Computed properties of MgAg2SnSe4 (P-42m)

This crystal was derived from MgAg2SnS4 (P-42m; itself a constructed crystal) by replacing S by Se.

The geometry is from r2SCAN (our DFT code, 500 eV cutoff) under symmetry constraints. Single-point runs followed with the hybrid HSE06 (VASP). Values from PBEsol (our DFT code) and the machine-learned potential SevenNet-l3i5 follow a separate relaxation.

Computing times, on virtual CPUs of a shared Intel Xeon server
Method | k-points | One run
r2SCAN (our DFT code) | 6×6×6 | 3.2 min on 2 CPUs
PBEsol (our DFT code) | 6×6×6 | 4 min on 1 CPU
r2SCAN+D3(BJ)-ATM (our DFT code) | 6×6×6 | 2 min on 2 CPUs
HSE06 (VASP) | 4×4×3 | not given
SevenNet-l3i5 | n/a | 1.1 s on 1 CPU
One run is the wall time to compute the 8-atom cell from scratch, at fixed geometry with those k-points, plus any analysis of its bands, orbitals and charges, which differs between methods.

The density of states is a broadened average over interpolated bands, and can be 20% or more from the value at the Fermi level itself.

The crystal is tetragonal, P-42m (No. 111), with a = 5.933 Å, c = 6.225 Å. Its sites are Mg 1b (1/2, 1/2, 1/2); Se 4n (0.248, 0.248, 0.259); Ag 2e (0, 1/2, 0); Sn 1c (0, 0, 1/2).

Property | Method and value
Band gap (eV) | r2SCAN gives 0.39, HSE06 gives 0.94, PBEsol gives 0.00
Formation energy (eV/atom) | r2SCAN gives −0.575, PBEsol gives −0.436, SevenNet-l3i5 gives −0.487
Volume per atom (Å³) | r2SCAN gives 27.39, PBEsol gives 26.71, SevenNet-l3i5 gives 28.40
Bulk modulus (GPa) | SevenNet-l3i5 gives 44
Density of states at E_F (states/eV per atom) | PBEsol gives 0.10
Highest phonon at Γ (cm⁻¹) | r2SCAN gives 286, PBEsol gives 281, SevenNet-l3i5 gives 260

In r2SCAN the valence edge is mainly Se p and Ag d; the conduction edge is mainly Se p, Sn s and Ag s.

At 0 K, r2SCAN finds no imaginary vibration at the zone centre, though PBEsol finds a vibration that is very soft or unstable.